Relaxed crystal structures

SrHgSe2 (Pmc21), relaxed in r2SCAN+rVV10:
{"group": "Pmc2_1", "cell": {"a": 4.187, "b": 14.553, "c": 7.411}, "sites": [["Sr", "2a", 0, 0.1017, 0.63], ["Sr", "2a", 0, 0.3913, 0.9487], ["Hg", "2b", 0.5, 0.1445, 0.129], ["Hg", "2b", 0.5, 0.3516, 0.4679], ["Se", "2b", 0.5, 0.0119, 0.9015], ["Se", "2a", 0, 0.2325, 0.2581], ["Se", "2b", 0.5, 0.4731, 0.2314], ["Se", "2b", 0.5, 0.2582, 0.7498]]}

RaHgSe2 (Pmc21), relaxed in r2SCAN+rVV10:
{"group": "Pmc2_1", "cell": {"a": 4.473, "b": 15.154, "c": 7.754}, "sites": [["Ra", "2a", 0, 0.1013, 0.63], ["Ra", "2a", 0, 0.3908, 0.9539], ["Hg", "2b", 0.5, 0.1421, 0.1388], ["Hg", "2b", 0.5, 0.3521, 0.4708], ["Se", "2b", 0.5, 0.0185, 0.9084], ["Se", "2a", 0, 0.2218, 0.2467], ["Se", "2b", 0.5, 0.4685, 0.2476], ["Se", "2b", 0.5, 0.2623, 0.7362]]}

BaHgSe2 (Pnma), relaxed in r2SCAN+rVV10:
{"group": "Pnma", "cell": {"a": 7.302, "b": 4.418, "c": 15.468}, "sites": [["Ba", "4c", 0.5607, 0.25, 0.8539], ["Hg", "4c", 0.9513, 0.25, 0.0987], ["Se", "4c", 0.7317, 0.25, 0.2219], ["Se", "4c", 0.2456, 0.25, 0.0132]]}

BaHgSe2 (Pbcm), relaxed in r2SCAN+rVV10:
{"group": "Pbcm", "cell": {"a": 7.188, "b": 8.357, "c": 8.121}, "sites": [["Ba", "4d", 0.154, 0.0411, 0.25], ["Hg", "4c", 0.5544, 0.25, 0], ["Se", "4c", 0.9137, 0.25, 0], ["Se", "4d", 0.3915, 0.3967, 0.25]]}

SrHgSe2 (Pnma), relaxed in r2SCAN+rVV10:
{"group": "Pnma", "cell": {"a": 7.15, "b": 4.197, "c": 15.201}, "sites": [["Sr", "4c", 0.5588, 0.25, 0.85], ["Hg", "4c", 0.9541, 0.25, 0.097], ["Se", "4c", 0.7283, 0.25, 0.2218], ["Se", "4c", 0.265, 0.25, 0.0188]]}

BaHgSe2 (Amm2), relaxed in r2SCAN+rVV10:
{"group": "Amm2", "cell": {"a": 4.366, "b": 11.581, "c": 9.827}, "sites": [["Ba", "4d", 0, 0.2104, 0], ["Hg", "2b", 0.5, 0, 0.278], ["Hg", "2b", 0.5, 0, 0.6907], ["Se", "2a", 0, 0, 0.5386], ["Se", "2b", 0.5, 0, 0.9519], ["Se", "4e", 0.5, 0.214, 0.263]]}

RaHgSe2 (Amm2), relaxed in r2SCAN+rVV10:
{"group": "Amm2", "cell": {"a": 4.463, "b": 11.784, "c": 10.014}, "sites": [["Ra", "4d", 0, 0.2108, 0], ["Hg", "2b", 0.5, 0, 0.2773], ["Hg", "2b", 0.5, 0, 0.6919], ["Se", "2a", 0, 0, 0.5472], ["Se", "2b", 0.5, 0, 0.9489], ["Se", "4e", 0.5, 0.2097, 0.264]]}
